Relaxed structures from a DFT study of the etch step *Al + *Br → AlBr(g) (the Al is an adatom, and takes Br from the terrace) on Al(111) with 0.9 Br per nm² on its terrace

They can include metastable forms and reference structures, such as a clean host or a free molecule. Learned potentials proposed many of the starting structures, and made any amorphous part.

A slab (Al65Br), relaxed in r2SCAN+rVV10 with the first 32 atoms held:
66
Lattice="11.281 0 0 -5.6405 9.7696 0 0 0 22.5" pbc="T T F"
Al 0 1.628 6
Al 2.82 1.628 6
Al 5.641 1.628 6
Al 8.461 1.628 6
Al -1.41 4.071 6
Al 1.41 4.071 6
Al 4.23 4.071 6
Al 7.051 4.071 6
Al -2.82 6.513 6
Al 0 6.513 6
Al 2.82 6.513 6
Al 5.641 6.513 6
Al -4.23 8.956 6
Al -1.41 8.956 6
Al 1.41 8.956 6
Al 4.23 8.956 6
Al 1.41 0.814 8.303
Al 4.23 0.814 8.303
Al 7.051 0.814 8.303
Al 9.871 0.814 8.303
Al 0 3.257 8.303
Al 2.82 3.257 8.303
Al 5.64 3.257 8.303
Al 8.461 3.257 8.303
Al -1.41 5.699 8.303
Al 1.41 5.699 8.303
Al 4.23 5.699 8.303
Al 7.051 5.699 8.303
Al -2.82 8.141 8.303
Al 0 8.141 8.303
Al 2.82 8.141 8.303
Al 5.641 8.141 8.303
Al 4.224 7.327 10.55
Al 0.025 0.012 10.635
Al -1.398 2.44 10.581
Al 1.387 2.446 10.579
Al 4.237 2.446 10.563
Al 7.056 2.45 10.582
Al -2.819 4.885 10.588
Al -0.012 4.885 10.601
Al 2.803 4.883 10.582
Al 5.65 4.886 10.582
Al -4.226 7.34 10.582
Al -1.416 7.317 10.601
Al 1.393 7.317 10.582
Al -2.83 9.748 10.581
Al -0.01 9.755 10.582
Al 2.816 9.765 10.551
Al 2.809 1.623 12.791
Al 4.185 8.929 12.82
Al 5.731 1.576 12.857
Al 8.488 1.613 12.871
Al -1.418 4.061 12.917
Al 1.375 4.075 12.918
Al 7.064 4.078 12.913
Al 4.23 4.174 12.857
Al -2.832 6.512 12.917
Al -0.018 6.502 12.923
Al 2.791 6.518 12.881
Al 5.641 6.543 12.867
Al -1.423 8.922 12.917
Al 1.401 8.928 12.882
Al -0.01 1.626 13.008
Al -4.236 8.946 13.026
Al 4.264 2.463 14.866
Br 0.622 0.3 15.276

A slab (Al65Br), relaxed in r2SCAN+rVV10 with the first 32 atoms held:
66
Lattice="11.281 0 0 -5.6405 9.7696 0 0 0 22.5" pbc="T T F"
Al 0 1.628 6
Al 2.82 1.628 6
Al 5.641 1.628 6
Al 8.461 1.628 6
Al -1.41 4.071 6
Al 1.41 4.071 6
Al 4.23 4.071 6
Al 7.051 4.071 6
Al -2.82 6.513 6
Al 0 6.513 6
Al 2.82 6.513 6
Al 5.641 6.513 6
Al -4.23 8.956 6
Al -1.41 8.956 6
Al 1.41 8.956 6
Al 4.23 8.956 6
Al 1.41 0.814 8.303
Al 4.23 0.814 8.303
Al 7.051 0.814 8.303
Al 9.871 0.814 8.303
Al 0 3.257 8.303
Al 2.82 3.257 8.303
Al 5.64 3.257 8.303
Al 8.461 3.257 8.303
Al -1.41 5.699 8.303
Al 1.41 5.699 8.303
Al 4.23 5.699 8.303
Al 7.051 5.699 8.303
Al -2.82 8.141 8.303
Al 0 8.141 8.303
Al 2.82 8.141 8.303
Al 5.641 8.141 8.303
Al 5.643 0.005 10.583
Al 8.464 0.02 10.574
Al 1.414 2.418 10.558
Al 4.236 2.441 10.578
Al 7.064 2.436 10.567
Al 9.849 2.458 10.637
Al -2.807 4.876 10.571
Al -0.016 4.877 10.584
Al 2.821 4.884 10.577
Al 5.636 4.888 10.56
Al -4.226 7.33 10.583
Al -1.414 7.329 10.593
Al 1.41 7.334 10.581
Al 4.238 7.334 10.577
Al -5.63 9.762 10.565
Al -2.813 9.759 10.584
Al 0.034 1.571 12.83
Al 1.398 3.965 12.849
Al 6.998 4.098 12.8
Al 2.849 1.594 12.885
Al 5.646 1.641 12.886
Al 4.207 4.079 12.905
Al -2.837 6.502 12.887
Al -0.051 6.543 12.91
Al 5.645 6.528 12.879
Al 2.862 6.56 12.874
Al -4.214 8.937 12.908
Al -1.408 8.966 12.903
Al 1.415 8.985 12.902
Al 4.241 8.98 12.878
Al 8.462 1.631 12.99
Al -1.403 4.076 13.04
Al 1.451 5.609 14.913
Br 9.135 2.919 15.266

A slab (Al65Br), relaxed in r2SCAN+rVV10 with the first 32 atoms held:
66
Lattice="11.281 0 0 -5.6405 9.7696 0 0 0 22.5" pbc="T T F"
Al 0 1.628 6
Al 2.82 1.628 6
Al 5.641 1.628 6
Al 8.461 1.628 6
Al -1.41 4.071 6
Al 1.41 4.071 6
Al 4.23 4.071 6
Al 7.051 4.071 6
Al -2.82 6.513 6
Al 0 6.513 6
Al 2.82 6.513 6
Al 5.641 6.513 6
Al -4.23 8.956 6
Al -1.41 8.956 6
Al 1.41 8.956 6
Al 4.23 8.956 6
Al 1.41 0.814 8.303
Al 4.23 0.814 8.303
Al 7.051 0.814 8.303
Al 9.871 0.814 8.303
Al 0 3.257 8.303
Al 2.82 3.257 8.303
Al 5.64 3.257 8.303
Al 8.461 3.257 8.303
Al -1.41 5.699 8.303
Al 1.41 5.699 8.303
Al 4.23 5.699 8.303
Al 7.051 5.699 8.303
Al -2.82 8.141 8.303
Al 0 8.141 8.303
Al 2.82 8.141 8.303
Al 5.641 8.141 8.303
Al 4.222 2.404 10.547
Al 0.006 0.01 10.566
Al 8.468 0.017 10.567
Al 1.434 2.447 10.6
Al -1.389 2.459 10.585
Al 7.078 2.45 10.552
Al -2.803 4.89 10.584
Al 0.014 4.885 10.604
Al 2.822 4.883 10.584
Al 5.656 4.889 10.584
Al -1.423 7.338 10.579
Al 1.378 7.341 10.562
Al 4.236 7.331 10.581
Al 7.039 7.318 10.582
Al -2.801 9.768 10.639
Al -0.017 9.761 10.566
Al 5.734 1.622 12.789
Al 4.333 3.914 12.799
Al 2.737 6.664 12.804
Al -4.307 8.9 12.85
Al 0.035 1.652 12.899
Al 8.512 1.654 12.889
Al -1.365 4.086 12.912
Al 7.112 4.068 12.88
Al -2.872 6.512 12.897
Al -0.069 6.551 12.892
Al 1.386 9.002 12.869
Al 4.221 9.002 12.873
Al 2.805 1.569 12.979
Al 1.47 4.099 12.993
Al 5.544 6.453 13.004
Al -1.433 8.931 13.011
Al 3.358 5.183 14.837
Br 3.657 0.376 15.252

A molecule (AlBr), relaxed in r2SCAN+rVV10:
2
AlBr
Al 0.033 0.998 -0.579
Br -0.033 -0.998 0.579

A slab (Al65Br), relaxed in r2SCAN+rVV10 with the first 32 atoms held:
66
Lattice="11.281 0 0 -5.6405 9.7696 0 0 0 22.5" pbc="T T F"
Al 0 1.628 6
Al 2.82 1.628 6
Al 5.641 1.628 6
Al 8.461 1.628 6
Al -1.41 4.071 6
Al 1.41 4.071 6
Al 4.23 4.071 6
Al 7.051 4.071 6
Al -2.82 6.513 6
Al 0 6.513 6
Al 2.82 6.513 6
Al 5.641 6.513 6
Al -4.23 8.956 6
Al -1.41 8.956 6
Al 1.41 8.956 6
Al 4.23 8.956 6
Al 1.41 0.814 8.303
Al 4.23 0.814 8.303
Al 7.051 0.814 8.303
Al 9.871 0.814 8.303
Al 0 3.257 8.303
Al 2.82 3.257 8.303
Al 5.64 3.257 8.303
Al 8.461 3.257 8.303
Al -1.41 5.699 8.303
Al 1.41 5.699 8.303
Al 4.23 5.699 8.303
Al 7.051 5.699 8.303
Al -2.82 8.141 8.303
Al 0 8.141 8.303
Al 2.82 8.141 8.303
Al 5.641 8.141 8.303
Al -1.407 2.444 10.574
Al 1.415 2.443 10.59
Al 4.225 2.443 10.59
Al 7.048 2.444 10.574
Al -2.82 4.89 10.581
Al 0.003 4.889 10.59
Al 5.637 4.889 10.59
Al -4.229 7.328 10.586
Al -1.412 7.328 10.585
Al 1.408 7.323 10.589
Al 4.232 7.322 10.59
Al -5.636 9.767 10.581
Al -2.82 9.767 10.585
Al -0.004 9.767 10.581
Al 2.82 9.767 10.574
Al 2.82 4.885 10.669
Al -0.009 1.612 12.891
Al 2.82 1.599 12.911
Al 5.651 1.611 12.891
Al 8.461 1.629 12.878
Al 1.333 4.026 12.926
Al 4.309 4.023 12.925
Al -1.428 4.07 12.891
Al 7.07 4.07 12.891
Al -2.821 6.516 12.901
Al -0.024 6.527 12.911
Al 5.663 6.526 12.913
Al 2.819 6.606 12.923
Al -4.228 8.953 12.9
Al -1.413 8.953 12.9
Al 1.401 8.973 12.891
Al 4.24 8.973 12.891
Al 2.824 4.89 14.902
Br 2.825 4.894 17.165

A slab (Al65Br), relaxed in r2SCAN+rVV10 with the first 32 atoms held:
66
Lattice="11.281 0 0 -5.6405 9.7696 0 0 0 22.5" pbc="T T F"
Al 0 1.628 6
Al 2.82 1.628 6
Al 5.641 1.628 6
Al 8.461 1.628 6
Al -1.41 4.071 6
Al 1.41 4.071 6
Al 4.23 4.071 6
Al 7.051 4.071 6
Al -2.82 6.513 6
Al 0 6.513 6
Al 2.82 6.513 6
Al 5.641 6.513 6
Al -4.23 8.956 6
Al -1.41 8.956 6
Al 1.41 8.956 6
Al 4.23 8.956 6
Al 1.41 0.814 8.303
Al 4.23 0.814 8.303
Al 7.051 0.814 8.303
Al 9.871 0.814 8.303
Al 0 3.257 8.303
Al 2.82 3.257 8.303
Al 5.64 3.257 8.303
Al 8.461 3.257 8.303
Al -1.41 5.699 8.303
Al 1.41 5.699 8.303
Al 4.23 5.699 8.303
Al 7.051 5.699 8.303
Al -2.82 8.141 8.303
Al 0 8.141 8.303
Al 2.82 8.141 8.303
Al 5.641 8.141 8.303
Al 0.001 -0.001 10.577
Al 5.63 0.006 10.584
Al 8.451 0.009 10.572
Al 1.408 2.421 10.562
Al 9.859 2.446 10.572
Al 4.211 2.462 10.602
Al 7.027 2.456 10.581
Al -0.002 4.89 10.604
Al 5.615 4.891 10.602
Al 8.45 4.891 10.584
Al -4.218 7.33 10.582
Al -1.393 7.318 10.603
Al 1.405 7.326 10.604
Al 4.247 7.34 10.562
Al -2.816 9.757 10.582
Al 2.808 4.892 10.663
Al -0.035 1.583 12.885
Al 2.822 1.561 12.889
Al 8.428 1.647 12.88
Al 5.603 1.659 12.903
Al 1.304 3.91 12.862
Al -1.459 4.056 12.893
Al 7.005 4.088 12.903
Al -2.777 6.502 12.91
Al 5.7 6.545 12.889
Al 2.906 6.684 12.862
Al -4.206 8.941 12.896
Al -1.379 8.924 12.911
Al 1.398 9.005 12.893
Al 4.252 9.008 12.884
Al 4.157 4.113 13.033
Al 0.08 6.467 13.01
Al 2.266 5.204 14.851
Br 2.103 5.295 17.106

A slab (Al65Br), relaxed in r2SCAN+rVV10 with the first 32 atoms held:
66
Lattice="11.281 0 0 -5.6405 9.7696 0 0 0 22.5" pbc="T T F"
Al 0 1.628 6
Al 2.82 1.628 6
Al 5.641 1.628 6
Al 8.461 1.628 6
Al -1.41 4.071 6
Al 1.41 4.071 6
Al 4.23 4.071 6
Al 7.051 4.071 6
Al -2.82 6.513 6
Al 0 6.513 6
Al 2.82 6.513 6
Al 5.641 6.513 6
Al -4.23 8.956 6
Al -1.41 8.956 6
Al 1.41 8.956 6
Al 4.23 8.956 6
Al 1.41 0.814 8.303
Al 4.23 0.814 8.303
Al 7.051 0.814 8.303
Al 9.871 0.814 8.303
Al 0 3.257 8.303
Al 2.82 3.257 8.303
Al 5.64 3.257 8.303
Al 8.461 3.257 8.303
Al -1.41 5.699 8.303
Al 1.41 5.699 8.303
Al 4.23 5.699 8.303
Al 7.051 5.699 8.303
Al -2.82 8.141 8.303
Al 0 8.141 8.303
Al 2.82 8.141 8.303
Al 5.641 8.141 8.303
Al 0.005 0.001 10.59
Al 2.814 0.002 10.591
Al 5.637 0.001 10.574
Al 8.463 0.001 10.573
Al -1.408 2.446 10.589
Al 4.227 2.447 10.589
Al 7.05 2.447 10.581
Al -2.822 4.886 10.585
Al -0.001 4.879 10.591
Al 2.822 4.88 10.59
Al 5.643 4.886 10.585
Al -4.23 7.325 10.585
Al -1.415 7.324 10.581
Al 1.409 7.323 10.574
Al 4.234 7.324 10.581
Al 1.409 2.442 10.669
Al -0.084 1.581 12.924
Al 2.898 1.586 12.925
Al 5.658 1.627 12.891
Al 8.439 1.627 12.89
Al -1.435 4.084 12.912
Al 4.256 4.086 12.908
Al 7.05 4.074 12.9
Al 1.411 4.158 12.926
Al -2.824 6.511 12.9
Al -0.01 6.529 12.891
Al 2.828 6.528 12.891
Al 5.643 6.511 12.899
Al -4.232 8.929 12.913
Al -1.401 8.939 12.891
Al 4.218 8.937 12.89
Al 1.409 8.955 12.878
Al 1.402 2.433 14.902
Br 1.401 2.432 17.165
